Relaxed point defects in MgCd2Se2S (Cmc21)

Each is one defect in a periodic cell, named by the atoms that it adds and removes. Nearby atoms may have rearranged, and its site needn't be the most stable one. Unless it was free, the lattice is the bulk crystal's, which may come from another functional.

One interstitial Cd atom (Cd25Mg12S12Se24), relaxed in r2SCAN+rVV10 with the lattice free:
73
Lattice="-12.7337 0 0 0 0.0283 13.7569 19.1005 10.92 -20.6127" pbc="T T T"
Cd 10.695 9.659 -17.305
Cd 14.78 9.659 -17.305
Mg 6.37 9.709 -17.123
Se 10.68 9.671 -14.653
Se 14.795 9.671 -14.653
S 6.37 9.772 -14.689
Mg 12.737 8.42 -13.767
Cd 4.31 8.534 -13.843
Cd 8.431 8.534 -13.843
S 12.737 8.4 -11.31
Se 4.337 8.588 -11.196
Se 8.404 8.588 -11.196
Cd 10.698 9.663 -10.438
Cd 14.776 9.663 -10.438
Cd 4.429 6.098 -10.323
Cd 8.312 6.098 -10.323
Mg 0.004 6.182 -10.289
Mg 6.37 9.87 -10.309
S 6.37 9.798 -7.855
S 0.004 6.149 -7.847
Se 10.693 9.644 -7.783
Se 14.782 9.644 -7.783
Se 4.352 6.036 -7.686
Se 8.389 6.036 -7.686
Cd -2.054 4.904 -7.011
Cd 2.061 4.904 -7.011
Cd 4.322 8.574 -6.959
Cd 8.419 8.574 -6.959
Mg 12.737 8.393 -6.879
Mg 6.37 4.726 -6.818
S 6.37 4.754 -4.376
Se -2.038 4.898 -4.354
Se 2.045 4.898 -4.354
S 12.737 8.45 -4.438
Se 4.309 8.549 -4.31
Se 8.432 8.549 -4.31
Cd -2.074 2.35 -3.63
Cd 2.081 2.35 -3.63
Cd 4.306 6.011 -3.571
Cd 8.435 6.011 -3.571
Mg 0.004 6.201 -3.488
Mg -6.363 2.509 -3.423
S 0.004 6.253 -1.056
Se -2.097 2.334 -0.987
Se 2.104 2.334 -0.987
S -6.363 2.522 -0.975
Se 4.341 6.044 -0.905
Se 8.4 6.044 -0.905
Cd -8.395 1.225 -0.16
Cd -4.331 1.225 -0.16
Cd -2.073 4.933 -0.201
Cd 2.08 4.933 -0.201
Mg 0.004 1.081 -0.042
Mg 6.37 4.759 0.02
Cd 0.004 3.655 1.29
S 0.004 1.029 2.507
Se -8.403 1.265 2.506
Se -4.323 1.265 2.506
S 6.37 4.796 2.468
Se -2.175 5.007 2.628
Se 2.182 5.007 2.628
Cd -2.088 2.384 3.344
Cd 2.095 2.384 3.344
Mg -6.363 2.548 3.42
S -6.363 2.551 5.87
Se -2.049 2.396 5.982
Se 2.056 2.396 5.982
Cd -8.393 1.275 6.73
Cd -4.333 1.275 6.73
Mg 0.004 1.112 6.851
S 0.004 1.165 9.293
Se -8.377 1.265 9.377
Se -4.349 1.265 9.377
